Relaxed structures from a DFT study of B on Si's site next to interstitial Li in Si (Fd-3m)

They can include metastable forms and reference structures, such as a clean host or a free molecule. Learned potentials proposed many of the starting structures, and made any amorphous part.

A periodic cell (BLiSi255), relaxed in HSE06:
257
Lattice="-10.8781 10.8781 10.8781 10.8781 -10.8781 10.8781 10.8781 10.8781 -10.8781" pbc="T T T"
Si 10.872 10.873 -10.868
Si 9.513 9.513 -9.507
Si 10.878 8.193 -8.119
Si 8.193 10.878 -8.119
Si 9.512 6.807 -6.798
Si 14.929 6.822 -6.794
Si 6.807 9.513 -6.798
Si 6.821 14.929 -6.793
Si 12.088 9.608 -6.65
Si 9.608 12.089 -6.65
Si 10.878 5.449 -5.439
Si 5.461 5.462 -5.438
Si 8.218 8.218 -5.43
Si 13.558 8.193 -5.439
Si 5.448 10.878 -5.439
Si 8.193 13.558 -5.439
Si 9.68 9.681 -4.242
Si 4.093 4.093 -4.082
Si 9.52 4.085 -4.081
Si 14.954 4.082 -4.08
Si 6.835 6.836 -4.088
Si 12.236 6.807 -4.074
Si 4.084 9.52 -4.081
Si 6.806 12.237 -4.074
Si 4.081 14.954 -4.08
Si 10.868 8.218 -2.779
Si 8.218 10.869 -2.779
Si 5.44 2.724 -2.718
Si 10.876 2.722 -2.72
Si 16.314 2.72 -2.721
Si 2.724 5.44 -2.718
Si 13.594 5.441 -2.72
Si 8.163 5.451 -2.724
Si 5.45 8.163 -2.724
Si 2.722 10.877 -2.72
Si 5.44 13.595 -2.72
Si 2.719 16.315 -2.721
Si 4.076 1.362 -1.359
Si 9.517 1.361 -1.359
Si 14.965 1.359 -1.35
Si 1.361 4.076 -1.359
Si 6.803 4.087 -1.364
Si 12.238 4.081 -1.36
Si 17.673 4.079 -1.361
Si 4.086 6.803 -1.364
Si 9.527 6.836 -1.397
Si 14.955 6.797 -1.358
Si 1.361 9.517 -1.359
Si 6.835 9.527 -1.397
Si 12.236 9.513 -1.368
Si 4.081 12.238 -1.36
Si 9.512 12.237 -1.368
Si 1.359 14.966 -1.35
Si 6.797 14.956 -1.358
Si 4.078 17.673 -1.361
Si 5.434 0.005 0.004
Si 10.877 0.001 0
Si 16.331 0.001 0.016
Si 2.718 2.718 0.008
Si 8.157 2.724 -0.001
Si 13.598 2.72 0.001
Si 19.027 2.711 -0.004
Si 0.004 5.435 0.004
Si 5.441 5.442 -0.003
Si 16.315 5.438 0.001
Si 10.876 5.462 -0.023
Si 2.724 8.157 -0.001
Si 8.163 8.164 -0.012
Si 13.594 8.159 -0.002
Si 0 10.878 0
Si 5.461 10.877 -0.023
Si 2.72 13.598 0.001
Si 8.159 13.595 -0.002
Si 0.001 16.332 0.016
Si 5.438 16.315 0.001
Si 2.711 19.028 -0.004
Si 9.52 4.093 1.346
Si 4.093 9.521 1.346
Si 9.518 -1.36 1.36
Si 14.959 -1.36 1.363
Si 1.356 1.356 1.371
Si 6.797 1.362 1.363
Si 12.238 1.36 1.36
Si 17.699 1.354 1.388
Si 4.081 4.082 1.357
Si 14.96 4.077 1.362
Si 1.361 6.798 1.363
Si 6.803 6.803 1.352
Si 12.238 6.799 1.358
Si -1.361 9.519 1.36
Si 9.52 9.52 1.354
Si 1.359 12.239 1.36
Si 6.799 12.238 1.358
Si -1.36 14.96 1.363
Si 4.076 14.96 1.362
Si 1.354 17.7 1.388
Si 5.442 -2.729 2.728
Si 16.318 -2.719 2.722
Si 2.708 -0.074 2.73
Si 8.158 0 2.72
Si 13.598 0 2.721
Si -0.075 2.709 2.73
Si 5.43 2.718 2.721
Si 10.877 2.728 2.711
Si 16.32 2.716 2.723
Si -2.729 5.443 2.728
Si 2.718 5.431 2.721
Si 8.157 5.44 2.715
Si 13.598 5.438 2.719
Si 0 8.159 2.72
Si 5.44 8.157 2.715
Si 10.876 8.159 2.717
Si 2.727 10.878 2.711
Si 8.158 10.877 2.717
Si 0 13.599 2.721
Si 5.437 13.598 2.719
Si -2.72 16.319 2.722
Si 2.716 16.321 2.723
Si 9.517 -4.079 4.079
Si 14.959 -4.079 4.079
Si 6.796 -1.356 4.081
Si 12.238 -1.363 4.078
Si 4.067 1.356 4.083
Si 9.519 1.364 4.075
Si 14.96 1.357 4.083
Si 1.356 4.068 4.083
Si 6.797 4.076 4.077
Si 12.238 4.079 4.079
Si -1.357 6.797 4.081
Si 4.076 6.798 4.077
Si 9.517 6.798 4.078
Si -4.08 9.518 4.079
Si 1.363 9.52 4.075
Si 6.798 9.518 4.078
Si -1.363 12.239 4.078
Si 4.078 12.239 4.079
Si -4.08 14.96 4.079
Si 1.356 14.961 4.082
Li 1.274 1.274 4.165
Si 5.423 -5.425 5.438
Si 10.878 -5.439 5.439
Si 8.157 -2.719 5.44
Si 13.6 -2.719 5.44
B 0.006 0.006 5.433
Si 5.428 -0.006 5.445
Si 10.878 0.002 5.438
Si 8.158 2.719 5.439
Si 13.598 2.718 5.439
Si -5.425 5.424 5.438
Si -0.006 5.429 5.445
Si 5.434 5.435 5.434
Si 10.877 5.439 5.438
Si -2.72 8.157 5.44
Si 2.718 8.159 5.439
Si 8.156 8.157 5.439
Si -5.44 10.879 5.439
Si 0.001 10.879 5.438
Si 5.439 10.878 5.438
Si -2.72 13.6 5.44
Si 2.717 13.599 5.439
Si 2.708 2.709 5.513
Si 1.21 1.211 6.709
Si 9.517 -6.799 6.799
Si 6.795 -4.078 6.799
Si 12.239 -4.08 6.8
Si 4.068 -1.365 6.804
Si 9.518 -1.36 6.799
Si 6.796 1.358 6.796
Si 12.238 1.361 6.802
Si -1.365 4.068 6.804
Si 4.087 4.087 6.827
Si 9.518 4.079 6.8
Si -4.079 6.796 6.799
Si 1.357 6.797 6.796
Si 6.795 6.796 6.801
Si 12.238 6.799 6.8
Si -6.799 9.518 6.799
Si -1.36 9.519 6.799
Si 4.079 9.519 6.8
Si 9.518 9.518 6.799
Si -4.081 12.239 6.8
Si 1.361 12.239 6.802
Si 6.798 12.238 6.8
Si 2.68 0 8.124
Si 0 2.68 8.124
Si 10.878 -8.159 8.158
Si 8.156 -5.44 8.158
Si 5.435 -2.72 8.159
Si 10.878 -2.722 8.161
Si 8.157 -0.001 8.158
Si 5.442 2.711 8.168
Si 10.878 2.724 8.164
Si -2.721 5.436 8.159
Si 2.711 5.443 8.168
Si 8.158 5.438 8.16
Si -5.441 8.157 8.158
Si -0.001 8.157 8.158
Si 5.437 8.159 8.16
Si 10.877 8.159 8.16
Si -8.16 10.879 8.158
Si -2.722 10.879 8.161
Si 2.723 10.879 8.164
Si 8.158 10.877 8.16
Si 9.521 -9.52 9.521
Si 9.516 -4.083 9.522
Si 6.795 -1.36 9.517
Si 4.051 1.354 9.495
Si 9.517 1.36 9.518
Si 1.354 4.051 9.495
Si 6.8 4.079 9.522
Si -1.361 6.796 9.517
Si 4.078 6.8 9.522
Si 9.517 6.8 9.522
Si -9.521 9.522 9.521
Si -4.083 9.517 9.522
Si 1.36 9.518 9.518
Si 6.799 9.518 9.522
Si 8.156 -2.719 10.879
Si -0.001 0 10.868
Si 5.423 0.001 10.864
Si 2.716 2.716 10.874
Si 8.159 2.72 10.881
Si 0.001 5.424 10.864
Si 5.438 5.438 10.88
Si -2.72 8.157 10.879
Si 2.719 8.16 10.881
Si 8.157 8.158 10.881
Si 9.49 -6.791 12.23
Si 6.794 -4.078 12.238
Si 4.076 -1.36 12.235
Si 1.356 1.357 12.234
Si 6.789 1.359 12.23
Si -1.36 4.076 12.235
Si 4.076 4.077 12.235
Si -4.079 6.795 12.238
Si 1.359 6.789 12.23
Si 6.797 6.797 12.24
Si -6.792 9.49 12.23
Si 5.436 -2.718 13.598
Si 2.717 0 13.597
Si 8.153 0.001 13.593
Si 0 2.718 13.597
Si 5.437 2.72 13.597
Si -2.719 5.437 13.598
Si 2.72 5.438 13.597
Si 0 8.153 13.593
Si 4.087 -4.089 14.958
Si 1.361 -1.363 14.957
Si -1.363 1.361 14.957
Si 4.078 1.36 14.957
Si -4.089 4.088 14.958
Si 1.359 4.079 14.957
Si 2.723 -2.725 16.316
Si 0.001 0.002 16.316
Si -2.725 2.724 16.316
Si 2.727 2.728 16.318
Si 1.363 1.364 17.675

A periodic cell (BLiSi255), relaxed in DD-r2SCAN (8.5% exact exchange):
257
Lattice="-10.8755 10.8755 10.8755 10.8755 -10.8755 10.8755 10.8755 10.8755 -10.8755" pbc="T T T"
Si 10.869 10.869 -10.866
Si 9.51 9.511 -9.504
Si 10.874 8.19 -8.117
Si 8.189 10.875 -8.117
Si 9.509 6.805 -6.796
Si 14.926 6.819 -6.791
Si 6.804 9.51 -6.796
Si 6.818 14.926 -6.791
Si 12.087 9.603 -6.649
Si 9.603 12.087 -6.649
Si 10.874 5.447 -5.437
Si 5.459 5.459 -5.436
Si 16.297 5.451 -5.438
Si 8.214 8.215 -5.428
Si 13.555 8.19 -5.437
Si 5.446 10.875 -5.437
Si 8.189 13.556 -5.437
Si 5.451 16.298 -5.438
Si 9.675 9.676 -4.238
Si 4.091 4.091 -4.08
Si 9.517 4.083 -4.079
Si 14.95 4.08 -4.078
Si 6.833 6.833 -4.086
Si 12.233 6.805 -4.072
Si 4.082 9.517 -4.079
Si 6.804 12.234 -4.072
Si 4.08 14.95 -4.078
Si 10.866 8.215 -2.777
Si 8.214 10.866 -2.777
Si 5.438 2.723 -2.717
Si 10.874 2.721 -2.718
Si 16.31 2.718 -2.72
Si 2.723 5.439 -2.717
Si 8.16 5.449 -2.723
Si 13.591 5.439 -2.719
Si 5.449 8.161 -2.723
Si 2.72 10.874 -2.718
Si 5.439 13.591 -2.719
Si 2.718 16.31 -2.72
Si 4.075 1.361 -1.358
Si 9.514 1.36 -1.358
Si 1.361 4.075 -1.358
Si 6.801 4.085 -1.363
Si 12.234 4.08 -1.359
Si 17.668 4.078 -1.36
Si 4.085 6.801 -1.363
Si 9.524 6.833 -1.395
Si 14.951 6.795 -1.357
Si 1.36 9.515 -1.358
Si 6.833 9.524 -1.395
Si 12.233 9.51 -1.367
Si 4.079 12.235 -1.359
Si 9.509 12.234 -1.367
Si 6.795 14.952 -1.357
Si 4.077 17.669 -1.36
Si 14.961 1.359 -1.35
Si 1.358 14.961 -1.35
Si 5.433 0.004 0.005
Si 10.874 0 0.001
Si 16.326 0.001 0.016
Si 2.717 2.717 0.008
Si 8.154 2.723 -0.001
Si 13.594 2.719 0.002
Si 19.022 2.711 -0.003
Si 0.003 5.433 0.005
Si 5.44 5.44 -0.002
Si 16.311 5.436 0.002
Si 10.873 5.459 -0.021
Si 2.723 8.155 -0.001
Si 8.161 8.161 -0.011
Si 13.591 8.157 -0.001
Si -0.001 10.875 0.001
Si 5.459 10.874 -0.021
Si 2.719 13.595 0.002
Si 8.156 13.592 -0.001
Si 0 16.327 0.016
Si 5.436 16.311 0.002
Si 2.71 19.023 -0.003
Si 9.518 4.091 1.347
Si 4.091 9.518 1.347
Si 9.515 -1.361 1.36
Si 14.955 -1.36 1.363
Si 1.355 1.355 1.37
Si 6.796 1.361 1.363
Si 12.235 1.359 1.361
Si 17.694 1.354 1.387
Si 4.08 4.08 1.358
Si 14.955 4.075 1.363
Si 1.361 6.796 1.363
Si 6.801 6.801 1.353
Si 12.234 6.797 1.358
Si -1.361 9.516 1.36
Si 9.517 9.517 1.355
Si 1.359 12.235 1.36
Si 6.797 12.235 1.358
Si -1.36 14.956 1.363
Si 4.075 14.956 1.363
Si 1.353 17.695 1.387
Si 5.44 -2.728 2.728
Si 16.314 -2.719 2.722
Si 2.709 -0.074 2.729
Si 8.156 0 2.72
Si 13.594 0 2.721
Si -0.074 2.709 2.729
Si 5.429 2.717 2.721
Si 10.874 2.726 2.712
Si 16.316 2.715 2.723
Si -2.729 5.441 2.728
Si 2.717 5.43 2.721
Si 8.155 5.439 2.715
Si 13.594 5.436 2.719
Si -0.001 8.157 2.72
Si 5.438 8.155 2.715
Si 10.874 8.156 2.717
Si 2.726 10.875 2.712
Si 8.156 10.874 2.717
Si -0.001 13.595 2.721
Si 5.436 13.595 2.719
Si -2.719 16.315 2.722
Si 2.715 16.317 2.723
Si 9.514 -4.079 4.079
Si 14.955 -4.078 4.079
Si 6.794 -1.357 4.081
Si 12.235 -1.363 4.078
Si 4.067 1.355 4.083
Si 9.517 1.363 4.075
Si 14.956 1.356 4.082
Si 1.355 4.068 4.083
Si 6.796 4.075 4.077
Si 12.235 4.078 4.079
Si -1.357 6.795 4.081
Si 4.075 6.796 4.077
Si 9.514 6.796 4.078
Si 14.961 6.788 4.08
Si -4.079 9.515 4.079
Si 1.363 9.517 4.075
Si 6.796 9.515 4.078
Si 12.235 9.513 4.078
Si -1.363 12.235 4.078
Si 4.077 12.235 4.079
Si 9.512 12.236 4.078
Si -4.079 14.956 4.079
Si 1.355 14.957 4.082
Si 6.787 14.961 4.08
Li 1.274 1.275 4.164
Si 10.875 -5.438 5.439
Si 8.154 -2.719 5.439
Si 13.596 -2.719 5.439
B 0.005 0.005 5.433
Si 5.427 -0.006 5.444
Si 10.875 0.001 5.437
Si 8.156 2.718 5.438
Si 13.594 2.717 5.438
Si -0.007 5.428 5.444
Si 5.433 5.433 5.434
Si 10.874 5.437 5.438
Si -2.72 8.155 5.439
Si 2.717 8.157 5.438
Si 8.154 8.154 5.438
Si 13.597 8.151 5.438
Si -5.439 10.876 5.439
Si 0 10.876 5.437
Si 5.437 10.875 5.438
Si -2.72 13.597 5.439
Si 2.716 13.595 5.438
Si 8.151 13.598 5.438
Si 2.709 2.709 5.512
Si 1.211 1.212 6.71
Si 9.514 -6.798 6.798
Si 6.793 -4.078 6.798
Si 12.235 -4.079 6.799
Si 4.066 -1.365 6.803
Si 9.515 -1.36 6.798
Si 6.794 1.357 6.795
Si 12.235 1.36 6.801
Si -1.365 4.067 6.803
Si 4.085 4.086 6.826
Si 9.515 4.078 6.799
Si -4.078 6.794 6.798
Si 1.357 6.795 6.795
Si 6.793 6.794 6.8
Si 12.234 6.797 6.799
Si -6.798 9.515 6.798
Si -1.36 9.516 6.798
Si 4.077 9.516 6.799
Si 9.515 9.516 6.798
Si -4.08 12.236 6.799
Si 1.36 12.235 6.801
Si 6.796 12.235 6.799
Si 2.679 -0.001 8.124
Si -0.001 2.68 8.124
Si 10.875 -8.158 8.157
Si 8.154 -5.439 8.157
Si 5.434 -2.72 8.158
Si 10.875 -2.721 8.159
Si 8.154 -0.001 8.157
Si 5.44 2.711 8.166
Si 10.875 2.722 8.162
Si -2.721 5.435 8.158
Si 2.71 5.441 8.166
Si 8.156 5.436 8.159
Si -5.44 8.155 8.157
Si -0.002 8.155 8.157
Si 5.436 8.156 8.159
Si 10.874 8.157 8.159
Si -8.158 10.876 8.157
Si -2.722 10.876 8.159
Si 2.722 10.876 8.162
Si 8.156 10.874 8.159
Si 9.518 -9.518 9.519
Si 9.513 -4.082 9.52
Si 6.793 -1.36 9.516
Si 4.05 1.354 9.495
Si 9.514 1.359 9.517
Si 1.353 4.051 9.495
Si 6.798 4.078 9.521
Si -1.361 6.794 9.516
Si 4.077 6.798 9.521
Si 9.515 6.798 9.52
Si -9.519 9.519 9.519
Si -4.082 9.514 9.52
Si 1.359 9.515 9.517
Si 6.797 9.515 9.52
Si 8.154 -2.719 10.877
Si -0.001 0 10.867
Si 5.422 0.001 10.863
Si 2.715 2.715 10.872
Si 8.157 2.718 10.879
Si 0 5.422 10.862
Si 5.436 5.436 10.878
Si -2.72 8.155 10.877
Si 2.718 8.158 10.879
Si 8.155 8.155 10.879
Si 9.487 -6.79 12.228
Si 6.792 -4.077 12.236
Si 4.074 -1.36 12.233
Si 1.355 1.356 12.232
Si 6.787 1.359 12.228
Si -1.36 4.075 12.233
Si 4.075 4.075 12.233
Si -4.078 6.793 12.236
Si 1.358 6.788 12.228
Si 6.795 6.795 12.237
Si -6.79 9.488 12.228
Si 5.434 -2.718 13.595
Si 2.716 0 13.594
Si 8.151 0.001 13.591
Si -0.001 2.717 13.594
Si 5.436 2.719 13.595
Si -2.719 5.435 13.595
Si 2.719 5.436 13.595
Si 0 8.151 13.591
Si 4.077 1.359 14.954
Si 1.359 4.078 14.954
Si 0 0.001 16.313
Si 2.726 2.726 16.315
Si 1.363 1.363 17.672

A periodic cell (BLiSi255), relaxed in r2SCAN:
257
Lattice="-10.8885 10.8885 10.8885 10.8885 -10.8885 10.8885 10.8885 10.8885 -10.8885" pbc="T T T"
Si 10.882 10.882 -10.879
Si 9.521 9.522 -9.516
Si 10.887 8.199 -8.127
Si 8.199 10.888 -8.127
Si 9.521 6.813 -6.804
Si 14.943 6.827 -6.799
Si 6.812 9.521 -6.804
Si 6.827 14.944 -6.799
Si 12.101 9.615 -6.657
Si 9.614 12.102 -6.657
Si 5.465 5.466 -5.442
Si 10.887 5.453 -5.443
Si 16.317 5.458 -5.445
Si 8.224 8.224 -5.435
Si 13.571 8.199 -5.443
Si 5.452 10.888 -5.443
Si 8.199 13.572 -5.443
Si 5.457 16.317 -5.445
Si 9.687 9.688 -4.243
Si 4.096 4.096 -4.085
Si 9.528 4.088 -4.084
Si 14.968 4.085 -4.083
Si 6.841 6.841 -4.091
Si 12.247 6.813 -4.077
Si 4.087 9.529 -4.084
Si 6.812 12.248 -4.077
Si 4.084 14.968 -4.083
Si 10.878 8.224 -2.78
Si 8.224 10.879 -2.78
Si 5.445 2.726 -2.72
Si 10.886 2.724 -2.722
Si 16.329 2.722 -2.723
Si 2.726 5.445 -2.72
Si 13.607 5.445 -2.722
Si 8.17 5.456 -2.726
Si 5.455 8.171 -2.726
Si 2.724 10.887 -2.722
Si 5.445 13.608 -2.722
Si 2.721 16.33 -2.723
Si 4.079 1.363 -1.36
Si 9.526 1.362 -1.36
Si 14.979 1.36 -1.351
Si 1.362 4.08 -1.36
Si 6.809 4.09 -1.365
Si 12.249 4.085 -1.361
Si 17.689 4.082 -1.362
Si 4.09 6.809 -1.365
Si 9.535 6.841 -1.397
Si 14.969 6.803 -1.359
Si 1.361 9.526 -1.36
Si 6.841 9.536 -1.397
Si 12.247 9.521 -1.368
Si 4.084 12.25 -1.361
Si 9.521 12.248 -1.368
Si 1.36 14.979 -1.351
Si 6.803 14.97 -1.359
Si 4.082 17.69 -1.362
Si 5.439 0.004 0.005
Si 10.887 0 0.001
Si 16.346 0.001 0.016
Si 2.72 2.721 0.008
Si 8.164 2.726 -0.001
Si 13.61 2.723 0.002
Si 19.045 2.714 -0.003
Si 0.003 5.44 0.005
Si 5.446 5.447 -0.002
Si 16.33 5.443 0.002
Si 10.886 5.466 -0.021
Si 2.726 8.165 -0.001
Si 8.17 8.171 -0.011
Si 13.607 8.166 -0.001
Si 0 10.888 0.001
Si 5.465 10.887 -0.021
Si 2.722 13.611 0.002
Si 8.166 13.608 -0.001
Si 0 16.346 0.016
Si 5.442 16.331 0.002
Si 2.713 19.045 -0.003
Si 9.529 4.096 1.348
Si 4.096 9.529 1.348
Si 9.527 -1.362 1.362
Si 14.973 -1.361 1.365
Si 1.356 1.357 1.372
Si 6.804 1.363 1.364
Si 12.249 1.361 1.362
Si 17.715 1.355 1.389
Si 4.084 4.085 1.36
Si 14.973 4.08 1.365
Si 1.362 6.804 1.365
Si 6.809 6.809 1.354
Si 12.249 6.805 1.36
Si -1.363 9.527 1.362
Si 9.528 9.529 1.357
Si 1.36 12.25 1.362
Si 6.805 12.25 1.36
Si -1.362 14.974 1.365
Si 4.079 14.974 1.364
Si 1.355 17.716 1.389
Si 5.447 -2.732 2.731
Si 16.333 -2.722 2.725
Si 2.712 -0.074 2.732
Si 8.166 0 2.723
Si 13.611 0 2.724
Si -0.075 2.713 2.732
Si 5.436 2.721 2.724
Si 10.887 2.73 2.715
Si 16.336 2.719 2.726
Si -2.732 5.447 2.731
Si 2.72 5.436 2.724
Si 8.164 5.445 2.718
Si 13.61 5.443 2.722
Si -0.001 8.166 2.723
Si 5.445 8.165 2.718
Si 10.886 8.166 2.72
Si 2.729 10.888 2.715
Si 8.166 10.887 2.72
Si -0.001 13.611 2.724
Si 5.442 13.611 2.722
Si -2.723 16.334 2.725
Si 2.718 16.336 2.726
Si 9.526 -4.084 4.084
Si 14.973 -4.083 4.083
Si 6.802 -1.359 4.086
Si 12.249 -1.364 4.083
Si 4.072 1.357 4.088
Si 9.528 1.365 4.08
Si 14.974 1.358 4.087
Si 1.356 4.073 4.088
Si 6.804 4.08 4.082
Si 12.249 4.082 4.084
Si -1.359 6.803 4.086
Si 4.079 6.804 4.082
Si 9.526 6.804 4.083
Si 14.979 6.796 4.084
Si -4.084 9.526 4.084
Si 1.364 9.529 4.08
Si 6.804 9.526 4.083
Si 12.25 9.524 4.083
Si -1.365 12.25 4.083
Si 4.082 12.25 4.084
Si 9.524 12.25 4.083
Si -4.084 14.973 4.083
Si 1.357 14.975 4.087
Si 6.795 14.979 4.084
Li 1.276 1.277 4.168
Si 10.888 -5.445 5.445
Si 8.164 -2.722 5.446
Si 13.612 -2.722 5.446
B 0.005 0.005 5.439
Si 10.888 0.001 5.443
Si 8.166 2.721 5.444
Si 13.611 2.72 5.445
Si 5.439 5.44 5.44
Si 10.887 5.444 5.444
Si -2.723 8.165 5.446
Si 2.721 8.166 5.445
Si 8.163 8.164 5.444
Si 13.614 8.161 5.444
Si -5.445 10.889 5.445
Si 0 10.889 5.443
Si 5.443 10.888 5.444
Si -2.723 13.613 5.446
Si 2.719 13.611 5.445
Si 8.16 13.614 5.444
Si 5.434 -0.006 5.451
Si 2.712 2.713 5.519
Si -0.007 5.435 5.451
Si 1.213 1.213 6.718
Si 9.526 -6.806 6.806
Si 6.801 -4.083 6.806
Si 12.25 -4.084 6.807
Si 4.071 -1.367 6.811
Si 9.527 -1.361 6.806
Si 6.802 1.359 6.803
Si 12.249 1.362 6.809
Si -1.367 4.072 6.811
Si 4.09 4.091 6.834
Si 9.527 4.083 6.807
Si -4.083 6.802 6.806
Si 1.358 6.803 6.803
Si 6.801 6.802 6.808
Si 12.249 6.805 6.807
Si -6.806 9.526 6.806
Si -1.362 9.527 6.806
Si 4.082 9.527 6.807
Si 9.526 9.527 6.806
Si 1.361 12.25 6.809
Si 6.804 12.249 6.807
Si -4.085 12.25 6.807
Si 2.683 -0.001 8.134
Si -0.001 2.683 8.134
Si 10.888 -8.167 8.167
Si 8.164 -5.446 8.167
Si 5.44 -2.723 8.168
Si 10.888 -2.725 8.169
Si 8.164 -0.001 8.167
Si 5.447 2.714 8.176
Si 10.888 2.726 8.172
Si -2.724 5.441 8.168
Si 2.713 5.447 8.176
Si 8.166 5.443 8.169
Si -5.446 8.164 8.167
Si -0.002 8.165 8.167
Si 5.442 8.166 8.169
Si 10.887 8.166 8.168
Si -8.168 10.889 8.167
Si -2.725 10.889 8.169
Si 2.725 10.889 8.172
Si 8.166 10.887 8.168
Si 9.529 -9.53 9.53
Si 9.524 -4.087 9.531
Si 6.801 -1.362 9.527
Si 4.055 1.355 9.506
Si 9.526 1.361 9.528
Si 1.355 4.055 9.506
Si 6.806 4.082 9.532
Si -1.362 6.802 9.527
Si 4.082 6.806 9.532
Si 9.526 6.806 9.531
Si -9.53 9.53 9.53
Si -4.087 9.525 9.531
Si 1.36 9.526 9.528
Si 6.805 9.527 9.531
Si 8.164 -2.722 10.89
Si -0.001 0 10.88
Si 5.428 0.001 10.875
Si 2.718 2.719 10.885
Si 8.167 2.722 10.892
Si 0 5.429 10.875
Si 5.442 5.443 10.891
Si -2.723 8.164 10.89
Si 2.721 8.167 10.892
Si 8.164 8.165 10.892
Si 9.499 -6.797 12.242
Si 4.079 -1.361 12.248
Si 1.357 1.358 12.247
Si 6.795 1.36 12.242
Si -1.362 4.08 12.248
Si 4.079 4.08 12.248
Si 1.36 6.796 12.242
Si -6.798 9.499 12.242
Si 6.801 -4.082 12.251
Si -4.083 6.801 12.251
Si 6.803 6.803 12.252
Si 5.441 -2.721 13.611
Si 2.719 0 13.61
Si 8.16 0 13.607
Si -0.001 2.72 13.61
Si 5.442 2.722 13.611
Si -2.722 5.441 13.611
Si 2.722 5.443 13.611
Si 0 8.161 13.607
Si 4.082 1.361 14.972
Si 1.36 4.082 14.972
Si 0 0.001 16.333
Si 2.729 2.73 16.334
Si 1.364 1.365 17.693
